Relaxed structures: P63/mmc Mg(0001) on Fm-3m Co(111)

4 cells of Mg(0001) on 7 of Co(111), with [2-1-10] along [2-31]; the film is strained by +4.3% and +4.3% in the plane and −2.1% along its normal. The learned potential PET-MAD placed the film on the substrate, for up to three pairs of terminations. DFT then relaxed up to 6 Å on each side of the interface, with the rest of the substrate held and the rest of the film rigid, and the same atoms of each slab alone.

The interface (Co42Mg20), relaxed in r2SCAN+rVV10:
62
Lattice="-1.2382 6.4341 0 -4.953 -4.2894 0 0 0 35.84" pbc="T T F"
Co -4.953 -1.43 6.695
Co -2.477 -1.43 6.695
Co -3.715 0.715 6.695
Co -1.238 0.715 6.695
Co -4.953 2.86 6.695
Co -2.477 2.86 6.695
Co -1.238 5.004 6.695
Co -4.953 -2.86 8.717
Co -3.715 -0.715 8.717
Co -1.238 -0.715 8.717
Co -4.953 1.43 8.717
Co -2.477 1.43 8.717
Co -3.715 3.574 8.717
Co -1.238 3.575 8.717
Co -3.715 -2.145 10.739
Co -4.953 0 10.739
Co -2.477 0 10.739
Co 0 0 10.739
Co -3.715 2.145 10.739
Co -1.238 2.145 10.739
Co -2.477 4.289 10.739
Co -2.477 -1.425 12.748
Co -1.238 0.714 12.742
Co -4.957 2.855 12.748
Co -2.469 2.856 12.748
Co -4.952 -1.43 12.757
Co -3.715 0.716 12.758
Co -1.237 5.003 12.76
Co -3.71 3.573 14.722
Co -4.966 -2.867 14.76
Co -3.72 -0.717 14.784
Co -1.237 -0.696 14.763
Co -4.945 1.427 14.793
Co -2.462 1.421 14.767
Co -1.237 3.579 14.791
Co -3.711 -2.222 16.692
Co -3.634 2.183 16.721
Co -2.53 4.346 16.709
Co -2.518 -0.006 16.805
Co -6.165 2.118 16.808
Co -1.21 2.167 16.816
Co -4.953 -0.007 16.86
Mg -3.715 -1.401 19.057
Mg -1.263 0.647 19.055
Mg -4.468 1.698 19.06
Mg -1.843 3.766 19.059
Mg -4.37 -3.274 21.588
Mg -1.87 -1.164 21.586
Mg -4.992 -0.085 21.604
Mg -2.532 2.043 21.59
Mg -3.751 -1.515 24.117
Mg -1.274 0.63 24.117
Mg -4.37 1.702 24.117
Mg -1.894 3.847 24.117
Mg -4.369 -3.308 26.678
Mg -1.893 -1.163 26.678
Mg -4.988 -0.09 26.678
Mg -2.512 2.054 26.678
Mg -3.75 -1.516 29.24
Mg -1.273 0.628 29.24
Mg -4.369 1.701 29.24
Mg -1.892 3.845 29.24

The strained slab of P63/mmc Mg(0001) alone (Mg20), relaxed in r2SCAN+rVV10:
20
Lattice="-1.2382 6.4341 0 -4.953 -4.2894 0 0 0 24" pbc="T T F"
Mg -3.75 -1.522 6.895
Mg -1.272 0.624 6.897
Mg -4.365 1.694 6.896
Mg -1.892 3.84 6.895
Mg -4.368 -3.306 9.444
Mg -1.89 -1.163 9.447
Mg -4.986 -0.09 9.446
Mg -2.509 2.057 9.448
Mg -3.751 -1.522 11.983
Mg -1.274 0.623 11.983
Mg -4.37 1.695 11.983
Mg -1.893 3.84 11.983
Mg -4.369 -3.315 14.544
Mg -1.892 -1.17 14.544
Mg -4.988 -0.098 14.544
Mg -2.511 2.047 14.544
Mg -3.749 -1.523 17.105
Mg -1.273 0.621 17.105
Mg -4.369 1.694 17.105
Mg -1.892 3.838 17.105
